Relaxed structures from a DFT study of the step H(g) + Cl* → HCl(g) (at a surface Si atom) on Cl-covered Si(110)

They can include metastable forms, forms that only their symmetry keeps from distorting, and reference structures, such as a clean host or a free molecule. Many lattices were held, and may come from another functional. Learned potentials proposed many of the starting structures, and made any amorphous part.

A slab (12 Cl, 12 H and 60 Si atoms), relaxed in r2SCAN+rVV10 with the first 24 atoms held:
84
Lattice="11.5311 0 0 0 10.8716 0 0 0 21" pbc="T T F"
H 0 0.499 4.75
H 3.844 0.499 4.75
H 7.687 0.499 4.75
H 1.922 3.578 4.75
H 5.766 3.578 4.75
H 9.609 3.578 4.75
H 0 5.934 4.75
H 3.844 5.934 4.75
H 7.687 5.934 4.75
H 1.922 9.014 4.75
H 5.766 9.014 4.75
H 9.609 9.014 4.75
Si 0 1.359 5.967
Si 3.844 1.359 5.967
Si 7.687 1.359 5.967
Si 1.922 2.718 5.967
Si 5.766 2.718 5.967
Si 9.609 2.718 5.967
Si 0 6.795 5.967
Si 3.844 6.795 5.967
Si 7.687 6.795 5.967
Si 1.922 8.154 5.967
Si 5.766 8.154 5.967
Si 9.609 8.154 5.967
Si 1.921 4.077 7.88
Si 5.765 4.078 7.88
Si 9.609 4.077 7.88
Si 0 5.434 7.876
Si 3.843 5.434 7.877
Si 7.687 5.434 7.877
Si 1.921 9.513 7.88
Si 5.765 9.514 7.88
Si 9.609 9.513 7.88
Si 0 10.87 7.876
Si 3.843 10.87 7.877
Si 7.687 10.87 7.877
Si 0 1.363 9.789
Si 3.843 1.364 9.789
Si 7.687 1.364 9.789
Si 1.921 2.713 9.797
Si 5.765 2.713 9.796
Si 9.609 2.713 9.797
Si 0 6.799 9.789
Si 3.843 6.8 9.789
Si 7.687 6.799 9.789
Si 1.921 8.149 9.797
Si 5.765 8.149 9.796
Si 9.609 8.149 9.796
Si 1.921 4.092 11.701
Si 5.765 4.091 11.701
Si 9.609 4.092 11.701
Si -0.001 5.419 11.688
Si 3.843 5.419 11.688
Si 7.687 5.419 11.688
Si 1.921 9.528 11.701
Si 5.765 9.527 11.702
Si 9.609 9.528 11.701
Si -0.001 10.855 11.688
Si 3.843 10.855 11.688
Si 7.687 10.855 11.688
Si -0.001 1.388 13.547
Si 3.843 1.387 13.546
Si 7.687 1.387 13.547
Si -0.001 6.823 13.547
Si 3.843 6.823 13.546
Si 7.687 6.823 13.547
Si 1.921 2.681 13.562
Si 5.765 2.68 13.562
Si 9.609 2.681 13.562
Si 1.921 8.116 13.562
Si 5.765 8.116 13.562
Si 9.609 8.117 13.562
Cl -0.001 0.557 15.416
Cl 3.845 0.553 15.413
Cl 7.687 0.552 15.413
Cl 3.845 5.988 15.413
Cl 7.685 5.988 15.413
Cl 11.53 5.991 15.415
Cl 1.922 3.446 15.46
Cl 5.765 3.445 15.46
Cl 9.609 3.445 15.461
Cl 1.922 8.879 15.461
Cl 5.765 8.879 15.461
Cl 9.609 8.883 15.46

A slab (12 Cl, 12 H and 60 Si atoms), relaxed in rev-vdW-DF2 with the first 24 atoms held:
84
Lattice="11.5311 0 0 0 10.8716 0 0 0 21" pbc="T T F"
H 0 0.499 4.75
H 3.844 0.499 4.75
H 7.687 0.499 4.75
H 1.922 3.578 4.75
H 5.766 3.578 4.75
H 9.609 3.578 4.75
H 0 5.934 4.75
H 3.844 5.934 4.75
H 7.687 5.934 4.75
H 1.922 9.014 4.75
H 5.766 9.014 4.75
H 9.609 9.014 4.75
Si 0 1.359 5.967
Si 3.844 1.359 5.967
Si 7.687 1.359 5.967
Si 1.922 2.718 5.967
Si 5.766 2.718 5.967
Si 9.609 2.718 5.967
Si 0 6.795 5.967
Si 3.844 6.795 5.967
Si 7.687 6.795 5.967
Si 1.922 8.154 5.967
Si 5.766 8.154 5.967
Si 9.609 8.154 5.967
Si 0 0.001 7.89
Si 3.843 0.001 7.89
Si 7.687 0.001 7.89
Si 1.922 4.074 7.894
Si 5.765 4.075 7.893
Si 9.609 4.074 7.894
Si 0 5.437 7.889
Si 3.843 5.437 7.89
Si 7.687 5.437 7.89
Si 1.922 9.51 7.894
Si 5.765 9.511 7.893
Si 9.609 9.51 7.894
Si 0 1.362 9.814
Si 3.844 1.361 9.814
Si 7.687 1.361 9.814
Si 1.922 2.714 9.822
Si 5.765 2.715 9.821
Si 9.609 2.715 9.822
Si 0 6.797 9.814
Si 3.844 6.797 9.814
Si 7.687 6.797 9.814
Si 1.922 8.15 9.822
Si 5.765 8.151 9.821
Si 9.609 8.15 9.822
Si 1.922 4.088 11.739
Si 5.765 4.088 11.739
Si 9.609 4.088 11.739
Si 0 5.421 11.723
Si 3.844 5.421 11.724
Si 7.687 5.422 11.724
Si 1.922 9.524 11.739
Si 5.765 9.524 11.739
Si 9.609 9.524 11.739
Si 0 10.857 11.724
Si 3.844 10.857 11.724
Si 7.687 10.857 11.724
Si 0 1.385 13.597
Si 3.843 1.384 13.599
Si 7.687 1.384 13.599
Si 1.922 2.682 13.615
Si 5.765 2.682 13.616
Si 9.609 2.682 13.616
Si 0 6.82 13.597
Si 3.843 6.819 13.599
Si 7.687 6.82 13.598
Si 1.922 8.118 13.615
Si 5.765 8.118 13.615
Si 9.609 8.118 13.615
Cl 0.001 0.544 15.477
Cl 3.843 0.544 15.48
Cl 7.687 0.544 15.48
Cl 1.922 3.445 15.531
Cl 5.765 3.444 15.532
Cl 9.609 3.443 15.532
Cl -0.001 5.98 15.477
Cl 3.844 5.979 15.479
Cl 7.687 5.979 15.479
Cl 1.922 8.879 15.532
Cl 5.765 8.88 15.531
Cl 9.609 8.88 15.531

A slab (12 Cl, 12 H and 60 Si atoms), relaxed in PBEsol with the first 24 atoms held:
84
Lattice="11.5311 0 0 0 10.8716 0 0 0 21" pbc="T T F"
H 0 0.499 4.75
H 3.844 0.499 4.75
H 7.687 0.499 4.75
H 1.922 3.578 4.75
H 5.766 3.578 4.75
H 9.609 3.578 4.75
H 0 5.934 4.75
H 3.844 5.934 4.75
H 7.687 5.934 4.75
H 1.922 9.014 4.75
H 5.766 9.014 4.75
H 9.609 9.014 4.75
Si 0 1.359 5.967
Si 3.844 1.359 5.967
Si 7.687 1.359 5.967
Si 1.922 2.718 5.967
Si 5.766 2.718 5.967
Si 9.609 2.718 5.967
Si 0 6.795 5.967
Si 3.844 6.795 5.967
Si 7.687 6.795 5.967
Si 1.922 8.154 5.967
Si 5.766 8.154 5.967
Si 9.609 8.154 5.967
Si 1.921 4.077 7.88
Si 5.765 4.078 7.88
Si 9.609 4.077 7.88
Si 0 5.434 7.876
Si 3.843 5.434 7.877
Si 7.688 5.434 7.877
Si 1.921 9.513 7.88
Si 5.765 9.513 7.88
Si 9.609 9.513 7.88
Si 0 10.87 7.876
Si 3.843 10.87 7.877
Si 7.688 10.87 7.877
Si 0 1.364 9.789
Si 3.843 1.364 9.788
Si 7.687 1.364 9.788
Si 1.921 2.712 9.796
Si 5.765 2.713 9.795
Si 9.609 2.712 9.796
Si 0 6.8 9.789
Si 3.843 6.8 9.789
Si 7.687 6.8 9.788
Si 1.921 8.148 9.796
Si 5.765 8.148 9.796
Si 9.609 8.148 9.796
Si 1.921 4.091 11.7
Si 5.765 4.09 11.7
Si 9.609 4.09 11.701
Si -0.001 5.42 11.687
Si 3.843 5.42 11.687
Si 7.687 5.42 11.687
Si 1.921 9.526 11.7
Si 5.765 9.526 11.701
Si 9.609 9.526 11.7
Si -0.001 10.855 11.687
Si 3.843 10.855 11.687
Si 7.687 10.855 11.686
Si 3.843 1.386 13.55
Si 7.687 1.386 13.55
Si 3.843 6.822 13.55
Si 7.687 6.822 13.55
Si -0.001 1.386 13.551
Si 1.921 2.681 13.565
Si 5.765 2.681 13.565
Si 9.608 2.681 13.566
Si -0.001 6.822 13.551
Si 1.921 8.117 13.566
Si 5.765 8.116 13.565
Si 9.608 8.117 13.565
Cl 3.846 0.548 15.422
Cl 7.684 0.548 15.422
Cl 0 0.551 15.424
Cl 3.846 5.984 15.422
Cl 7.685 5.984 15.422
Cl 11.529 5.986 15.424
Cl 5.765 3.449 15.468
Cl 9.608 3.45 15.469
Cl 1.922 3.451 15.468
Cl 1.922 8.886 15.469
Cl 5.765 8.884 15.469
Cl 9.609 8.887 15.468
